Relaxed structures: P-3m1 Hf2N2S(01-11) on P42/nmc ZrO2(100)

3 cells of Hf2N2S(01-11) on 4 of ZrO2(100), with [1-101] along [021]; the film is strained by +1.3% and −2.9% in the plane and +1.4% along its normal. The learned potential PET-MAD placed the film on the substrate, for up to three pairs of terminations. DFT then relaxed up to 6 Å on each side of the interface, with the rest of the substrate held and the rest of the film rigid, and the same atoms of each slab alone.

The interface (48 Hf, 48 N, 88 O, 24 S and 44 Zr atoms), relaxed in r2SCAN+rVV10:
252
Lattice="7.1917 5.2012 0 -7.1917 5.2012 0 0 0 56" pbc="T T F"
O -5.395 6.178 7.402
O -1.799 6.178 7.402
O 1.797 6.178 7.402
O 5.393 6.178 7.402
O -1.799 3.429 7.457
O 1.797 3.429 7.457
O -1.799 8.63 7.457
O 1.797 8.63 7.457
Zr 0 2.107 7.741
Zr -3.596 7.309 7.741
Zr 0 7.309 7.741
Zr 3.595 7.309 7.741
Zr -5.393 4.759 9.006
Zr -1.797 4.759 9.006
Zr 1.799 4.759 9.006
Zr 5.394 4.759 9.006
O 0.001 0.749 9.26
O -3.597 3.389 9.294
O -0.001 3.389 9.294
O 3.594 3.389 9.294
O -3.594 5.951 9.26
O 0.001 5.95 9.26
O 3.597 5.95 9.26
O -0.001 8.59 9.294
O -5.396 4.185 11.07
O -1.8 4.185 11.07
O 1.795 4.185 11.07
O 5.391 4.185 11.07
O -1.797 1.598 11.225
O 1.799 1.598 11.225
Zr 0.003 2.546 11.228
O -1.797 6.799 11.225
O 1.799 6.799 11.225
Zr -3.593 7.747 11.228
Zr 0.003 7.747 11.228
Zr 3.598 7.747 11.228
O 0 1.041 12.912
O -3.596 3.642 12.912
O 0 3.642 12.912
O 3.596 3.642 12.912
Zr -5.394 5.201 12.912
Zr -1.798 5.201 12.912
Zr 1.798 5.201 12.912
Zr 5.394 5.201 12.912
O -3.596 6.242 12.912
O 0 6.242 12.912
O 3.596 6.242 12.912
O 0 8.843 12.912
O -1.798 1.56 14.71
O 1.798 1.56 14.71
Zr -3.596 2.601 14.71
Zr 0 2.601 14.71
Zr 3.596 2.601 14.71
O -5.394 4.16 14.71
O -1.798 4.16 14.71
O 1.798 4.16 14.71
O 5.394 4.16 14.71
O -1.798 6.761 14.71
O 1.798 6.761 14.71
Zr 0 7.802 14.71
O 0 1.041 16.508
O -3.596 3.642 16.508
O 0 3.642 16.508
O 3.596 3.642 16.508
Zr -5.394 5.201 16.508
Zr -1.798 5.201 16.508
Zr 1.798 5.201 16.508
Zr 5.394 5.201 16.508
O -3.596 6.242 16.508
O 0 6.242 16.508
O 3.596 6.242 16.508
O 0 8.843 16.508
O -1.798 1.56 18.306
O 1.798 1.56 18.306
Zr -3.596 2.601 18.306
Zr 0 2.601 18.306
Zr 3.596 2.601 18.306
O -5.394 4.16 18.306
O -1.798 4.16 18.306
O 1.798 4.16 18.306
O 5.394 4.16 18.306
O -1.798 6.761 18.306
O 1.798 6.761 18.306
Zr 0 7.802 18.306
O 0 1.041 20.104
O -3.596 3.642 20.104
O 0 3.642 20.104
O 3.596 3.642 20.104
Zr -5.394 5.201 20.104
Zr -1.798 5.201 20.104
Zr 1.798 5.201 20.104
Zr 5.394 5.201 20.104
O -3.596 6.242 20.104
O 0 6.242 20.104
O 3.596 6.242 20.104
O 0 8.843 20.104
O 1.829 1.645 21.697
Zr 0.014 2.488 21.819
Zr -3.589 7.785 21.814
O -1.816 1.575 21.906
O -1.997 4.161 21.94
O 1.97 4.205 21.908
O 5.507 4.198 21.896
O 1.782 6.766 21.882
Zr 0.023 7.849 21.87
Zr 3.572 7.789 21.877
O -5.512 4.234 21.954
O -1.775 6.745 21.972
O 0.109 3.697 23.506
O 3.831 3.516 23.641
O 0.17 1.031 23.654
Zr -1.735 5.159 23.727
O -4.119 3.342 23.807
Zr 1.825 5.073 23.76
O -3.741 6.038 23.831
O 3.63 6.06 23.784
O 0.063 6.226 23.802
O -0.058 8.776 23.795
Zr 5.438 4.972 23.909
Zr -5.483 4.885 24.093
O -1.837 3.626 24.969
Zr 0.008 2.547 25.191
O 1.901 3.814 25.339
Zr -3.648 7.552 25.308
O -1.591 1.262 25.391
Zr 3.777 7.459 25.396
Zr -0.098 7.546 25.483
O -1.816 6.272 25.602
O -1.851 8.947 25.703
O 1.718 6.524 25.85
O 1.303 9.134 25.93
O 1.688 1.421 25.954
N -3.341 3.746 27.129
N 3.891 5.832 27.181
N -3.362 7.43 27.363
S -0.24 3.811 27.668
Hf -2.491 5.595 27.814
Hf 4.73 4.046 27.874
Hf 1.989 5.738 27.918
Hf -5.278 3.895 27.975
Hf 1.889 2.147 28.121
S -0.235 7.374 28.082
S -0.306 0.454 28.178
Hf -2.421 2.18 28.197
N 2.701 4.016 28.828
N -4.453 5.569 28.821
N 2.73 7.39 28.986
N -2.002 5.616 29.878
N 5.167 3.898 29.963
N -1.972 2.203 30.17
Hf -1.155 7.369 30.748
S 1.089 2.201 30.784
Hf -1.126 3.959 30.811
Hf 6.075 5.604 30.773
Hf 3.212 3.916 30.895
Hf -3.975 5.64 30.901
S 0.995 5.645 30.888
S 1.034 9.115 30.909
Hf 3.181 7.386 31.029
N -3.109 3.962 31.739
N 4.065 5.618 31.729
N -3.097 7.355 31.697
N -0.671 3.922 32.818
N 6.521 5.656 32.818
N -0.671 7.39 32.818
Hf 0.217 2.182 33.585
Hf 0.217 5.65 33.585
Hf 0.217 9.117 33.585
S 2.391 3.915 33.685
S -4.801 5.649 33.685
S 2.391 7.383 33.685
Hf -2.627 3.916 33.788
Hf 4.564 5.649 33.788
Hf -2.627 7.383 33.788
N -1.74 2.176 34.556
N -1.74 5.643 34.556
N -1.74 9.111 34.556
N 0.692 2.188 35.641
N 0.692 5.656 35.641
N 0.692 9.123 35.641
Hf 1.58 3.916 36.408
Hf -5.612 5.65 36.408
Hf 1.58 7.383 36.408
S -3.437 3.916 36.508
S 3.755 5.649 36.508
S -3.437 7.383 36.508
Hf -1.264 2.182 36.611
Hf -1.264 5.649 36.611
Hf -1.264 9.117 36.611
N -0.377 0.442 37.379
N -0.377 3.909 37.379
N -0.377 7.377 37.379
N 2.056 3.922 38.464
N -5.136 5.656 38.464
N 2.056 7.39 38.464
Hf 2.943 2.182 39.231
Hf -4.248 3.916 39.231
Hf 2.943 5.65 39.231
S -2.074 2.182 39.331
S 5.118 3.916 39.331
S -2.074 5.649 39.331
Hf 0.099 0.448 39.434
Hf 0.099 3.916 39.434
Hf 0.099 7.383 39.434
N 0.987 2.176 40.202
N 0.987 5.643 40.202
N 0.987 9.111 40.202
N -3.773 3.922 41.287
N 3.419 5.656 41.287
N -3.773 7.39 41.287
Hf -2.885 2.182 42.054
Hf 4.307 3.916 42.054
Hf -2.885 5.65 42.054
S -0.711 3.916 42.154
S 6.481 5.649 42.154
S -0.711 7.383 42.154
Hf 1.463 2.182 42.257
Hf 1.463 5.649 42.257
Hf 1.463 9.117 42.257
N 2.35 3.909 43.025
N -4.841 5.643 43.025
N 2.35 7.377 43.025
N -2.423 2.182 44.102
N 4.769 3.915 44.102
N -2.423 5.649 44.102
Hf -1.529 3.916 44.81
Hf 5.662 5.649 44.81
Hf -1.529 7.383 44.81
S 0.674 2.18 44.937
S 0.674 5.648 44.937
S 0.674 9.115 44.937
Hf 2.827 3.914 45.119
Hf -4.365 5.648 45.119
Hf 2.827 7.382 45.119
N -3.461 3.915 45.877
N 3.731 5.649 45.877
N -3.461 7.383 45.877
N -0.966 3.913 46.8
N 6.225 5.647 46.8
N -0.966 7.38 46.8
Hf -0.1 2.179 47.567
Hf -0.1 5.647 47.567
Hf -0.1 9.114 47.567
Hf -2.795 3.915 47.901
S 1.947 3.916 47.941
S -5.245 5.65 47.941
Hf 4.397 5.649 47.901
Hf -2.795 7.383 47.901
S 1.947 7.383 47.941
N -1.902 2.18 48.61
N 5.29 3.914 48.61
N -1.902 5.648 48.61

The strained slab of P-3m1 Hf2N2S(01-11) alone (48 Hf, 48 N and 24 S atoms), relaxed in r2SCAN+rVV10:
120
Lattice="7.1917 5.2012 0 -7.1917 5.2012 0 0 0 34.56" pbc="T T F"
N -3.606 3.946 6.59
N 3.585 5.679 6.59
N -3.606 7.413 6.589
S -0.258 0.479 7.212
S -0.258 3.946 7.211
S -0.258 7.414 7.212
Hf -2.727 2.212 7.296
Hf 4.465 3.946 7.296
Hf -2.727 5.679 7.296
Hf 1.78 2.213 7.62
Hf -5.412 3.946 7.62
Hf 1.78 5.68 7.62
N 2.64 3.946 8.386
N -4.552 5.68 8.386
N 2.64 7.414 8.386
N -2.044 2.212 9.319
N 5.147 3.946 9.319
N -2.044 5.679 9.319
Hf -1.161 3.946 10.089
Hf 6.03 5.68 10.089
Hf -1.161 7.414 10.089
S 0.998 2.213 10.261
S 0.998 5.68 10.261
S 0.998 9.148 10.261
Hf 3.202 3.946 10.382
Hf -3.99 5.68 10.381
Hf 3.202 7.413 10.381
N -3.103 3.946 11.098
N 4.088 5.679 11.098
N -3.104 7.413 11.098
N -0.681 3.951 12.177
N 6.511 5.684 12.177
N -0.681 7.418 12.177
Hf 0.207 2.211 12.945
Hf 0.207 5.678 12.945
Hf 0.207 9.146 12.945
S 2.382 3.944 13.044
S -4.81 5.678 13.044
S 2.382 7.412 13.044
Hf -2.637 3.944 13.147
Hf 4.555 5.678 13.147
Hf -2.637 7.412 13.147
N -1.749 2.204 13.915
N 5.442 3.938 13.915
N -1.749 5.672 13.915
N 0.683 2.217 15
N 0.683 5.684 15
N 0.683 9.152 15
Hf 1.57 3.945 15.768
Hf -5.621 5.678 15.768
Hf 1.57 7.412 15.768
S -3.447 3.944 15.867
S 3.745 5.678 15.867
S -3.447 7.412 15.867
Hf -1.273 2.21 15.97
Hf -1.273 5.678 15.97
Hf -1.273 9.145 15.97
N -0.386 0.471 16.738
N -0.386 3.938 16.738
N -0.386 7.405 16.738
N 2.046 3.951 17.823
N -5.146 5.684 17.823
N 2.046 7.418 17.823
Hf 2.934 2.211 18.591
Hf -4.258 3.945 18.591
Hf 2.934 5.678 18.591
S -2.083 2.21 18.69
S 5.108 3.944 18.69
S -2.083 5.678 18.69
Hf 0.09 0.477 18.793
Hf 0.09 3.944 18.793
Hf 0.09 7.412 18.793
N 0.977 2.204 19.561
N 0.977 5.672 19.561
N 0.977 9.139 19.561
N -3.782 3.951 20.646
N 3.409 5.684 20.646
N -3.782 7.418 20.646
Hf -2.894 2.211 21.414
Hf 4.297 3.945 21.414
Hf -2.894 5.678 21.414
S -0.72 3.944 21.513
S 6.472 5.678 21.513
S -0.72 7.412 21.513
Hf 1.453 2.21 21.616
Hf 1.453 5.678 21.616
Hf 1.453 9.145 21.616
N 2.341 3.938 22.384
N -4.851 5.672 22.384
N 2.341 7.405 22.384
N -2.432 2.21 23.462
N 4.759 3.944 23.462
N -2.432 5.678 23.462
Hf -1.539 3.944 24.169
Hf 5.653 5.678 24.169
Hf -1.539 7.412 24.169
S 0.664 2.209 24.296
S 0.664 5.676 24.296
S 0.664 9.144 24.296
Hf 2.818 3.943 24.479
Hf -4.374 5.677 24.479
Hf 2.818 7.41 24.479
N -3.471 3.944 25.236
N 3.721 5.678 25.236
N -3.471 7.411 25.236
N -0.976 3.942 26.16
N 6.216 5.675 26.16
N -0.976 7.409 26.16
Hf -0.109 2.208 26.926
Hf -0.109 5.675 26.926
Hf -0.109 9.143 26.926
Hf -2.805 3.944 27.26
S 1.938 3.944 27.301
S -5.254 5.678 27.301
Hf 4.387 5.678 27.26
Hf -2.805 7.411 27.26
S 1.938 7.412 27.301
N -1.912 2.209 27.969
N 5.28 3.942 27.969
N -1.912 5.676 27.969
